Relaxed structures from a DFT study of interstitial H at the coherent twin boundary on (111) in C (Fd-3m)

They can include metastable forms and reference structures, such as a clean host or a free molecule. Learned potentials proposed many of the starting structures, and made any amorphous part.

A guest at one site (C432H, charge +1), relaxed in r2SCAN:
433
Lattice="7.5515 -4.3599 0 0 8.7197 0 0 0 37.0507" pbc="T T T"
C 0 8.477 1.416
C 6.278 -2.149 1.514
C 2.514 -0.01 1.504
C 5.022 -0.001 1.511
C 6.277 2.137 1.503
C 1.273 2.209 1.514
C 3.771 2.174 1.51
C -0.001 4.362 1.511
C 2.528 4.359 1.511
C 5.037 4.35 1.504
C 1.274 6.497 1.503
C 3.779 6.534 1.51
C 3.773 -0.732 2.028
C 6.281 -0.7 2.034
C 2.511 1.449 2.033
C 5.02 1.44 2.028
C 3.777 3.628 2.028
C 6.27 3.573 2.013
C 1.269 3.659 2.034
C -0.001 5.799 2.027
C 2.53 5.8 2.028
C 5.04 5.809 2.033
C 1.279 7.935 2.013
C 0 1.698 2.1
H 7.533 -3.785 2.205
C 5.033 -2.899 3.573
C 3.773 -0.72 3.571
C 6.286 -0.706 3.581
C 0 1.52 3.624
C 2.518 1.461 3.573
C 5.031 1.459 3.572
C 3.777 3.64 3.571
C 6.298 3.633 3.566
C 1.264 3.654 3.581
C -0.001 5.816 3.572
C 2.519 5.819 3.572
C 1.252 7.994 3.566
C 6.29 -3.616 4.086
C 2.517 -1.445 4.086
C 5.031 -1.443 4.09
C 1.26 0.744 4.085
C 3.774 0.734 4.088
C 6.288 0.74 4.092
C 2.519 2.917 4.089
C 5.033 2.914 4.086
C -0.001 2.954 4.12
C 1.262 5.1 4.092
C 3.776 5.094 4.088
C -0.001 7.269 4.086
C 6.293 -3.623 5.63
C 2.515 -1.443 5.629
C 5.032 -1.443 5.631
C 1.257 0.736 5.63
C 3.775 0.736 5.63
C 6.291 0.739 5.633
C -0.001 2.929 5.647
C 2.518 2.917 5.631
C 5.035 2.916 5.629
C 1.259 5.099 5.633
C 3.776 5.096 5.629
C -0.001 7.275 5.629
C 3.775 -2.171 6.143
C 6.291 -2.168 6.147
C -0.001 0.009 6.142
C 2.516 0.01 6.143
C 5.033 0.01 6.145
C 1.259 2.192 6.147
C 3.776 2.189 6.143
C 6.292 2.191 6.145
C 2.517 4.37 6.145
C 5.034 4.369 6.143
C 1.258 6.55 6.145
C -0.001 4.377 6.153
C 3.775 -2.171 7.684
C 6.292 -2.171 7.686
C -0.001 0.009 7.684
C 2.516 0.009 7.684
C 5.033 0.009 7.685
C 1.259 2.189 7.686
C 3.776 2.189 7.684
C 6.292 2.19 7.685
C -0.001 4.373 7.689
C 2.517 4.369 7.685
C 5.034 4.369 7.684
C 1.258 6.55 7.685
C 5.033 -2.898 8.201
C 1.258 -0.717 8.201
C 3.775 -0.718 8.201
C 6.292 -0.717 8.202
C -0.001 1.462 8.201
C 2.517 1.462 8.201
C 5.034 1.462 8.201
C 1.258 3.643 8.202
C 3.775 3.642 8.201
C 6.292 3.642 8.201
C -0.001 5.824 8.204
C 2.517 5.822 8.201
C 5.033 -2.899 9.766
C 1.258 -0.718 9.766
C 3.775 -0.719 9.766
C 6.292 -0.719 9.767
C -0.001 1.461 9.766
C 2.517 1.461 9.766
C 5.034 1.461 9.767
C 1.258 3.641 9.767
C 3.775 3.641 9.766
C 6.292 3.641 9.766
C -0.001 5.822 9.768
C 2.516 5.821 9.767
C 3.775 -2.172 10.283
C 6.292 -2.172 10.283
C -0.001 0.008 10.283
C 2.517 0.008 10.283
C 5.033 0.008 10.283
C 1.258 2.187 10.283
C 3.775 2.187 10.283
C 6.292 2.188 10.284
C -0.001 4.368 10.284
C 2.517 4.367 10.283
C 5.034 4.367 10.283
C 1.258 6.548 10.284
C 3.775 -2.173 11.823
C 6.292 -2.174 11.823
C -0.001 0.007 11.823
C 2.517 0.006 11.823
C 5.034 0.006 11.823
C 1.258 2.186 11.823
C 3.775 2.186 11.823
C 6.292 2.187 11.823
C -0.001 4.366 11.823
C 2.517 4.366 11.823
C 5.034 4.366 11.823
C 1.258 6.546 11.823
C 6.292 -3.627 12.336
C 2.517 -1.447 12.336
C 5.034 -1.447 12.336
C 1.258 0.733 12.336
C 3.775 0.733 12.336
C 6.292 0.733 12.336
C -0.001 2.913 12.336
C 2.517 2.913 12.336
C 5.034 2.913 12.336
C 1.258 5.093 12.336
C 3.775 5.093 12.336
C -0.001 7.273 12.336
C 6.292 -3.628 13.877
C 2.517 -1.448 13.877
C 5.034 -1.448 13.877
C 1.258 0.732 13.877
C 3.775 0.732 13.877
C 6.292 0.732 13.877
C -0.001 2.912 13.877
C 2.517 2.912 13.877
C 5.034 2.912 13.877
C 1.258 5.092 13.877
C 3.775 5.092 13.877
C -0.001 7.271 13.877
C 5.034 -2.902 14.39
C 1.258 -0.722 14.39
C 3.775 -0.722 14.39
C 6.292 -0.722 14.39
C -0.001 1.458 14.39
C 2.517 1.458 14.39
C 5.034 1.458 14.39
C 1.258 3.638 14.39
C 3.775 3.638 14.39
C 6.292 3.638 14.39
C -0.001 5.818 14.39
C 2.517 5.818 14.39
C 5.034 -2.903 15.931
C 1.258 -0.723 15.931
C 3.775 -0.723 15.931
C 6.292 -0.723 15.931
C -0.001 1.457 15.931
C 2.517 1.457 15.931
C 5.034 1.457 15.931
C 1.258 3.637 15.931
C 3.775 3.637 15.931
C 6.292 3.637 15.931
C -0.001 5.817 15.931
C 2.517 5.817 15.931
C 3.775 -2.177 16.444
C 6.292 -2.177 16.444
C -0.001 0.003 16.444
C 2.517 0.003 16.444
C 5.034 0.003 16.444
C 1.258 2.183 16.444
C 3.775 2.183 16.444
C 6.292 2.183 16.444
C -0.001 4.363 16.444
C 2.517 4.363 16.444
C 5.034 4.363 16.444
C 1.258 6.543 16.444
C 3.775 -2.178 17.985
C 6.292 -2.178 17.985
C -0.001 0.002 17.985
C 2.517 0.002 17.985
C 5.034 0.002 17.985
C 1.258 2.182 17.985
C 3.775 2.182 17.985
C 6.292 2.182 17.985
C -0.001 4.362 17.985
C 2.517 4.362 17.985
C 5.034 4.362 17.985
C 1.258 6.542 17.985
C 6.292 -3.632 18.498
C 2.517 -1.452 18.498
C 5.034 -1.452 18.498
C 1.258 0.728 18.498
C 3.775 0.728 18.498
C 6.292 0.728 18.498
C -0.001 2.908 18.498
C 2.517 2.908 18.498
C 5.034 2.908 18.498
C 1.258 5.088 18.498
C 3.775 5.088 18.498
C -0.001 7.268 18.498
C 6.292 -3.633 20.039
C 2.517 -1.453 20.039
C 5.034 -1.453 20.039
C 1.258 0.727 20.039
C 3.775 0.727 20.039
C 6.292 0.727 20.039
C -0.001 2.907 20.039
C 2.517 2.907 20.039
C 5.034 2.907 20.039
C 1.258 5.087 20.039
C 3.775 5.087 20.039
C -0.001 7.267 20.039
C 5.034 -2.906 20.552
C 1.258 -0.726 20.552
C 3.775 -0.726 20.552
C 6.292 -0.726 20.552
C -0.001 1.453 20.552
C 2.517 1.453 20.552
C 5.034 1.453 20.552
C 1.258 3.633 20.552
C 3.775 3.633 20.552
C 6.292 3.633 20.552
C -0.001 5.813 20.552
C 2.517 5.813 20.552
C 3.775 -0.728 22.093
C 6.292 -0.728 22.093
C -0.001 1.452 22.093
C 2.517 1.452 22.093
C 5.034 1.452 22.093
C 1.258 3.632 22.093
C 3.775 3.632 22.093
C 6.292 3.632 22.093
C -0.001 5.812 22.093
C 2.517 5.812 22.093
C 5.034 5.812 22.093
C 1.258 7.992 22.093
C 6.292 -2.181 22.607
C 2.517 -0.001 22.607
C 5.034 -0.001 22.607
C 1.258 2.179 22.607
C 3.775 2.179 22.607
C 6.292 2.179 22.607
C -0.001 4.359 22.607
C 2.517 4.359 22.607
C 5.034 4.359 22.607
C 1.258 6.538 22.607
C 3.775 6.538 22.607
C -0.001 8.718 22.607
C 6.292 -2.182 24.147
C 2.517 -0.002 24.147
C 5.034 -0.002 24.147
C 1.258 2.177 24.147
C 3.775 2.177 24.147
C 6.292 2.177 24.147
C -0.001 4.357 24.147
C 2.517 4.357 24.147
C 5.034 4.357 24.147
C 1.258 6.537 24.147
C 3.775 6.537 24.147
C -0.001 8.717 24.147
C 5.034 -1.456 24.661
C 1.258 0.724 24.661
C 3.775 0.724 24.661
C 6.292 0.724 24.661
C -0.001 2.904 24.661
C 2.517 2.904 24.661
C 5.034 2.904 24.661
C 1.258 5.084 24.661
C 3.775 5.084 24.661
C 6.292 5.084 24.661
C -0.001 7.264 24.661
C 2.517 7.264 24.661
C 5.034 -1.457 26.2
C 1.258 0.723 26.2
C 3.775 0.723 26.2
C 6.292 0.723 26.2
C -0.001 2.903 26.2
C 2.517 2.903 26.2
C 5.034 2.903 26.2
C 1.258 5.083 26.2
C 3.775 5.083 26.2
C 6.292 5.083 26.2
C -0.001 7.262 26.2
C 2.517 7.262 26.2
C 3.775 -0.731 26.717
C 6.292 -0.731 26.717
C -0.001 1.449 26.717
C 2.517 1.449 26.717
C 5.034 1.449 26.717
C 1.258 3.629 26.717
C 3.775 3.629 26.717
C 6.292 3.629 26.717
C -0.001 5.809 26.717
C 2.517 5.809 26.717
C 5.034 5.809 26.717
C 1.258 7.989 26.717
C 3.775 -0.732 28.282
C 6.292 -0.732 28.282
C -0.001 1.448 28.282
C 2.517 1.448 28.282
C 5.034 1.448 28.282
C 1.258 3.628 28.282
C 3.775 3.628 28.282
C 6.292 3.628 28.282
C -0.001 5.808 28.282
C 2.517 5.808 28.282
C 5.034 5.808 28.282
C 1.258 7.987 28.282
C 5.034 -1.459 28.799
C 1.258 0.721 28.799
C 3.775 0.721 28.799
C 6.292 0.721 28.798
C -0.001 2.9 28.798
C 2.516 2.901 28.799
C 5.034 2.901 28.799
C 1.258 5.081 28.798
C 3.775 5.081 28.799
C 6.292 5.08 28.799
C -0.001 7.261 28.799
C 2.517 7.261 28.799
C 5.034 -1.46 30.338
C 1.258 0.72 30.338
C 3.775 0.72 30.338
C 6.292 0.72 30.338
C -0.001 2.899 30.338
C 2.516 2.899 30.338
C 5.034 2.9 30.338
C 1.258 5.079 30.338
C 3.775 5.079 30.338
C 6.292 5.079 30.338
C -0.001 7.259 30.338
C 2.517 7.259 30.338
C 6.292 -2.188 30.851
C 2.517 -0.007 30.852
C 5.034 -0.007 30.851
C 1.258 2.172 30.851
C 3.775 2.173 30.852
C 6.292 2.173 30.851
C -0.001 4.352 30.851
C 2.517 4.352 30.851
C 5.034 4.352 30.852
C 1.258 6.532 30.851
C 3.775 6.532 30.852
C -0.001 8.712 30.852
C 6.292 -2.189 32.392
C 2.517 -0.008 32.393
C 5.034 -0.009 32.392
C 1.258 2.171 32.392
C 3.775 2.171 32.393
C 6.292 2.171 32.392
C -0.001 4.35 32.391
C 2.517 4.351 32.392
C 5.034 4.351 32.393
C 1.258 6.531 32.392
C 3.775 6.531 32.393
C -0.001 8.711 32.393
C 3.775 -0.735 32.906
C 6.292 -0.736 32.905
C -0.001 1.445 32.906
C 2.516 1.444 32.906
C 5.033 1.444 32.905
C 1.258 3.624 32.905
C 3.775 3.624 32.906
C 6.292 3.625 32.906
C -0.001 5.803 32.904
C 2.517 5.804 32.905
C 5.034 5.804 32.906
C 1.258 7.985 32.906
C 3.775 -0.736 34.447
C 6.292 -0.737 34.446
C -0.001 1.444 34.448
C 2.517 1.444 34.448
C 5.033 1.443 34.446
C 1.258 3.623 34.446
C 3.775 3.624 34.447
C 6.291 3.623 34.447
C -0.001 5.799 34.443
C 2.517 5.803 34.446
C 5.034 5.804 34.448
C 1.259 7.983 34.447
C 5.034 -1.463 34.961
C 1.257 0.718 34.962
C 3.775 0.717 34.961
C 6.291 0.715 34.958
C -0.001 2.898 34.96
C 2.516 2.897 34.961
C 5.033 2.896 34.96
C 1.259 5.074 34.958
C 3.776 5.077 34.961
C 6.293 5.078 34.962
C -0.001 7.251 34.953
C 2.518 7.256 34.96
C 5.033 -1.462 36.504
C 1.262 0.717 36.507
C 3.775 0.718 36.502
C 6.29 0.712 36.498
C -0.001 2.901 36.502
C 2.517 2.898 36.504
C 5.031 2.895 36.501
C 1.261 5.072 36.498
C 3.776 5.077 36.502
C 6.288 5.077 36.507
C -0.001 7.234 36.486
C 2.519 7.255 36.501
C 6.296 -2.183 37.019
C 2.518 -0.01 37.016
C 5.031 -0.009 37.018
C 1.254 2.176 37.019
C 3.773 2.17 37.018
C 6.286 2.159 37.01
C -0.001 4.353 37.017
C 2.519 4.351 37.018
C 5.032 4.35 37.016
C 1.264 6.519 37.011
C 3.777 6.53 37.018
C -0.001 8.697 36.994

A guest at one site (C432H, charge +1), relaxed in r2SCAN:
433
Lattice="7.5515 -4.3599 0 0 8.7197 0 0 0 37.0507" pbc="T T T"
C 7.55 -4.36 1.514
C 3.774 -2.18 1.514
C 6.291 -2.18 1.514
C 2.516 0 1.514
C 5.033 0 1.514
C 7.55 0 1.514
C 1.257 2.18 1.514
C 3.774 2.18 1.514
C 6.291 2.18 1.514
C 2.516 4.36 1.514
C 5.033 4.36 1.514
C 1.257 6.54 1.514
C 5.033 -2.906 2.027
C 7.55 -2.906 2.027
C 1.257 -0.726 2.027
C 3.774 -0.726 2.027
C 6.291 -0.726 2.027
C 2.516 1.454 2.027
C 5.033 1.454 2.027
C 7.55 1.454 2.027
C 1.257 3.634 2.027
C 3.774 3.634 2.027
C 6.291 3.634 2.027
C 2.516 5.814 2.027
C 5.033 -2.905 3.568
C 7.55 -2.905 3.568
C 1.257 -0.725 3.568
C 3.774 -0.725 3.568
C 6.291 -0.725 3.568
C 2.516 1.455 3.568
C 5.033 1.455 3.568
C 7.55 1.455 3.568
C 1.257 3.635 3.568
C 3.774 3.635 3.568
C 6.291 3.635 3.568
C 2.516 5.815 3.568
C 6.291 -3.631 4.081
C 2.516 -1.451 4.081
C 5.033 -1.451 4.081
C 7.55 -1.451 4.081
C 1.257 0.729 4.081
C 3.774 0.729 4.081
C 6.291 0.729 4.081
C 2.516 2.909 4.081
C 5.033 2.909 4.081
C 7.55 2.909 4.081
C 1.257 5.089 4.081
C 3.774 5.089 4.081
C 6.291 -3.63 5.622
C 2.516 -1.45 5.622
C 5.033 -1.45 5.622
C 7.55 -1.45 5.622
C 1.257 0.73 5.622
C 3.774 0.73 5.622
C 6.291 0.73 5.622
C 2.516 2.91 5.622
C 5.033 2.91 5.622
C 7.55 2.91 5.622
C 1.257 5.09 5.622
C 3.774 5.09 5.622
C 7.55 -4.356 6.135
C 3.774 -2.176 6.135
C 6.291 -2.176 6.135
C 2.516 0.004 6.135
C 5.033 0.004 6.135
C 7.55 0.004 6.135
C 1.257 2.183 6.135
C 3.774 2.183 6.135
C 6.291 2.183 6.135
C 2.516 4.363 6.135
C 5.033 4.363 6.135
C 1.257 6.543 6.135
C 7.55 -4.355 7.675
C 3.774 -2.175 7.675
C 6.291 -2.175 7.675
C 2.516 0.005 7.675
C 5.033 0.005 7.675
C 7.55 0.005 7.675
C 1.257 2.185 7.675
C 3.774 2.185 7.675
C 6.291 2.185 7.675
C 2.516 4.365 7.675
C 5.033 4.365 7.675
C 1.257 6.544 7.675
C 5.033 -2.902 8.192
C 7.55 -2.902 8.192
C 1.257 -0.722 8.191
C 3.774 -0.722 8.192
C 6.291 -0.722 8.192
C 2.516 1.458 8.192
C 5.033 1.458 8.192
C 7.55 1.458 8.191
C 1.257 3.638 8.192
C 3.774 3.638 8.192
C 6.291 3.638 8.192
C 2.516 5.818 8.192
C 5.033 -2.9 9.756
C 7.55 -2.9 9.756
C 1.257 -0.72 9.756
C 3.774 -0.72 9.756
C 6.291 -0.72 9.756
C 2.516 1.46 9.756
C 5.033 1.46 9.756
C 7.55 1.46 9.756
C 1.257 3.64 9.756
C 3.774 3.64 9.756
C 6.291 3.64 9.756
C 2.516 5.82 9.756
C 7.55 -4.353 10.273
C 3.774 -2.173 10.273
C 6.291 -2.173 10.273
C 2.516 0.007 10.273
C 5.033 0.007 10.273
C 7.55 0.007 10.273
C 1.257 2.187 10.273
C 3.774 2.187 10.273
C 6.291 2.187 10.273
C 2.516 4.367 10.273
C 5.033 4.367 10.273
C 1.257 6.547 10.273
C 7.55 -4.352 11.813
C 3.774 -2.172 11.813
C 6.291 -2.172 11.813
C 2.516 0.008 11.813
C 5.033 0.008 11.813
C 7.55 0.008 11.813
C 1.257 2.188 11.813
C 3.774 2.188 11.813
C 6.291 2.188 11.813
C 2.516 4.368 11.813
C 5.033 4.368 11.813
C 1.257 6.548 11.812
C 6.291 -3.625 12.326
C 2.515 -1.445 12.326
C 5.032 -1.445 12.326
C 7.55 -1.445 12.326
C 1.257 0.735 12.326
C 3.774 0.735 12.326
C 6.291 0.735 12.326
C 2.516 2.915 12.326
C 5.033 2.915 12.326
C 7.55 2.915 12.326
C 1.257 5.095 12.326
C 3.774 5.095 12.326
C 6.291 -3.624 13.867
C 2.516 -1.444 13.867
C 5.032 -1.444 13.867
C 7.55 -1.444 13.867
C 1.257 0.736 13.867
C 3.774 0.736 13.867
C 6.291 0.736 13.867
C 2.516 2.916 13.867
C 5.033 2.916 13.867
C 7.55 2.916 13.867
C 1.257 5.097 13.866
C 3.774 5.096 13.867
C 5.032 -2.897 14.381
C 7.55 -2.897 14.38
C 1.257 -0.717 14.381
C 3.774 -0.717 14.381
C 6.291 -0.717 14.38
C 2.516 1.463 14.38
C 5.033 1.463 14.381
C 7.55 1.463 14.38
C 1.257 3.644 14.378
C 3.774 3.643 14.38
C 6.292 3.643 14.381
C 2.516 5.823 14.38
C 5.032 -2.896 15.922
C 7.549 -2.895 15.922
C 1.257 -0.717 15.923
C 3.774 -0.717 15.923
C 6.291 -0.716 15.921
C 2.516 1.464 15.922
C 5.033 1.463 15.922
C 7.549 1.464 15.92
C 1.257 3.648 15.917
C 3.775 3.644 15.921
C 6.291 3.643 15.923
C 2.516 5.824 15.92
C 7.55 -4.35 16.436
C 3.774 -2.17 16.436
C 6.29 -2.169 16.435
C 2.515 0.01 16.436
C 5.032 0.01 16.436
C 7.549 0.013 16.433
C 1.257 2.196 16.427
C 3.775 2.191 16.435
C 6.292 2.19 16.436
C 2.517 4.373 16.432
C 5.033 4.37 16.435
C 1.257 6.549 16.435
C 7.546 -4.35 17.981
C 3.775 -2.171 17.978
C 6.289 -2.168 17.976
C 2.52 0.01 17.981
C 5.032 0.01 17.977
C 7.547 0.015 17.973
C 1.257 2.214 17.96
C 3.776 2.192 17.976
C 6.291 2.189 17.978
C 2.518 4.375 17.973
C 5.033 4.37 17.977
C 1.257 6.547 17.977
C 6.29 -3.623 18.491
C 2.512 -1.449 18.493
C 5.03 -1.443 18.493
C 7.544 -1.431 18.485
C 3.776 0.737 18.491
C 6.289 0.736 18.492
C 1.257 0.75 18.469
C 2.522 2.929 18.485
C 5.035 2.917 18.493
C 1.257 5.094 18.491
C 3.777 5.096 18.492
C 0.002 7.271 18.493
C 1.256 0.97 19.942
C 6.294 -3.623 20.029
C 5.028 -1.446 20.036
C 7.534 -1.41 20.029
C 3.771 0.737 20.029
C 6.28 0.728 20.036
C 5.037 2.913 20.036
C 7.535 2.878 20.04
C 2.531 2.951 20.028
C 1.257 5.085 20.036
C 3.786 5.088 20.036
C 2.53 7.236 20.04
C 7.529 -2.848 20.538
C 2.537 1.514 20.538
C 5.035 -2.9 20.554
C 3.768 -0.722 20.559
C 6.278 -0.713 20.553
C 7.538 1.428 20.559
C 5.031 1.459 20.554
C 1.257 3.648 20.553
C 3.787 3.647 20.553
C 6.297 3.638 20.559
C 2.527 5.787 20.559
C 1.257 7.749 20.626
H 1.278 0.153 20.73
C 3.775 -0.734 22.098
C 6.288 -0.732 22.097
C 5.031 1.447 22.097
C 7.543 1.434 22.106
C 0.005 1.453 22.091
C 2.509 1.454 22.092
C 1.257 3.631 22.097
C 3.777 3.628 22.097
C 6.29 3.626 22.098
C 2.522 5.793 22.106
C 5.035 5.807 22.097
C 1.257 7.927 22.15
C 6.291 -2.187 22.611
C 2.518 -0.016 22.611
C 5.032 -0.006 22.614
C 7.546 -0.013 22.617
C 1.257 2.178 22.611
C 3.775 2.173 22.611
C 6.289 2.171 22.615
C 2.519 4.347 22.617
C 7.547 4.343 22.611
C 5.034 4.354 22.614
C 1.257 6.493 22.645
C 3.777 6.53 22.615
C 6.292 -2.189 24.154
C 2.515 -0.009 24.156
C 5.032 -0.008 24.155
C 7.548 -0.012 24.159
C 1.257 2.172 24.155
C 3.773 2.171 24.154
C 6.29 2.171 24.156
C 2.517 4.348 24.159
C 5.033 4.351 24.155
C 7.551 4.351 24.156
C 1.257 6.518 24.173
C 3.776 6.531 24.156
C 5.033 -1.462 24.669
C 7.549 -1.463 24.67
C 1.257 0.718 24.668
C 3.774 0.718 24.668
C 6.29 0.717 24.67
C 2.516 2.897 24.67
C 5.032 2.898 24.669
C 7.549 2.895 24.672
C 1.257 5.07 24.679
C 3.775 5.077 24.67
C 6.291 5.078 24.668
C 2.517 7.255 24.672
C 5.033 -1.462 26.209
C 7.55 -1.463 26.21
C 1.257 0.718 26.209
C 3.774 0.718 26.209
C 6.291 0.718 26.21
C 2.516 2.897 26.21
C 5.032 2.898 26.209
C 7.549 2.898 26.211
C 1.257 5.075 26.214
C 3.775 5.078 26.21
C 6.292 5.078 26.209
C 2.516 7.258 26.211
C 7.55 -2.915 26.726
C 3.775 -0.735 26.727
C 6.291 -0.735 26.727
C 2.516 1.445 26.726
C 5.032 1.445 26.726
C 7.549 1.444 26.728
C 1.257 3.623 26.729
C 3.774 3.625 26.727
C 6.291 3.625 26.727
C 2.516 5.804 26.728
C 5.033 5.805 26.726
C 1.257 7.985 26.726
C 7.55 -2.914 28.292
C 3.774 -0.734 28.292
C 6.291 -0.734 28.292
C 2.516 1.446 28.292
C 5.032 1.446 28.292
C 7.55 1.446 28.292
C 1.257 3.625 28.293
C 3.774 3.626 28.292
C 6.291 3.626 28.292
C 2.516 5.806 28.292
C 5.033 5.806 28.292
C 1.257 7.986 28.292
C 5.033 -1.46 28.808
C 7.55 -1.46 28.809
C 1.257 0.72 28.808
C 3.774 0.72 28.808
C 6.291 0.72 28.809
C 2.516 2.899 28.809
C 5.033 2.9 28.808
C 7.55 2.9 28.809
C 1.257 5.079 28.809
C 3.774 5.08 28.809
C 6.291 5.08 28.808
C 2.516 7.26 28.809
C 5.033 -1.459 30.348
C 7.55 -1.459 30.348
C 1.257 0.721 30.348
C 3.774 0.721 30.348
C 6.291 0.721 30.348
C 2.516 2.901 30.348
C 5.033 2.901 30.348
C 7.55 2.901 30.348
C 1.257 5.081 30.348
C 3.774 5.081 30.348
C 6.291 5.081 30.348
C 2.516 7.261 30.348
C 6.291 -2.185 30.862
C 2.516 -0.005 30.862
C 5.033 -0.005 30.862
C 7.55 -0.005 30.862
C 1.257 2.174 30.862
C 3.774 2.174 30.862
C 6.291 2.175 30.862
C 2.516 4.354 30.862
C 5.033 4.354 30.862
C 7.55 4.354 30.862
C 1.257 6.534 30.862
C 3.774 6.534 30.862
C 6.291 -2.184 32.402
C 2.516 -0.004 32.402
C 5.033 -0.004 32.402
C 7.55 -0.004 32.402
C 1.257 2.176 32.402
C 3.774 2.176 32.402
C 6.291 2.176 32.402
C 2.516 4.356 32.402
C 5.033 4.356 32.402
C 7.55 4.356 32.402
C 1.257 6.536 32.402
C 3.774 6.536 32.402
C 7.55 -2.911 32.916
C 3.774 -0.731 32.916
C 6.291 -0.731 32.916
C 2.516 1.449 32.916
C 5.033 1.449 32.916
C 7.55 1.449 32.916
C 1.257 3.629 32.916
C 3.774 3.629 32.916
C 6.291 3.629 32.916
C 2.516 5.809 32.916
C 5.033 5.809 32.916
C 1.257 7.989 32.916
C 7.55 -2.909 34.457
C 3.774 -0.729 34.457
C 6.291 -0.729 34.457
C 2.516 1.45 34.457
C 5.033 1.45 34.457
C 7.55 1.451 34.457
C 1.257 3.63 34.457
C 3.774 3.63 34.457
C 6.291 3.63 34.457
C 2.516 5.81 34.457
C 5.033 5.81 34.457
C 1.257 7.99 34.457
C 5.033 -1.456 34.97
C 7.55 -1.456 34.97
C 1.257 0.724 34.97
C 3.774 0.724 34.97
C 6.291 0.724 34.97
C 2.516 2.904 34.97
C 5.033 2.904 34.97
C 7.55 2.904 34.97
C 1.257 5.084 34.97
C 3.774 5.084 34.97
C 6.291 5.084 34.97
C 2.516 7.264 34.97
C 5.033 -1.455 36.511
C 7.55 -1.455 36.511
C 1.257 0.725 36.511
C 3.774 0.725 36.511
C 6.291 0.725 36.511
C 2.516 2.905 36.511
C 5.033 2.905 36.511
C 7.55 2.905 36.511
C 1.257 5.085 36.511
C 3.774 5.085 36.511
C 6.291 5.085 36.511
C 2.516 7.265 36.511
C 6.291 -2.181 37.024
C 2.516 -0.001 37.024
C 5.033 -0.001 37.024
C 7.55 -0.001 37.024
C 1.257 2.179 37.024
C 3.774 2.179 37.024
C 6.291 2.179 37.024
C 2.516 4.359 37.024
C 5.033 4.359 37.024
C 7.55 4.359 37.024
C 1.257 6.539 37.024
C 3.774 6.539 37.024
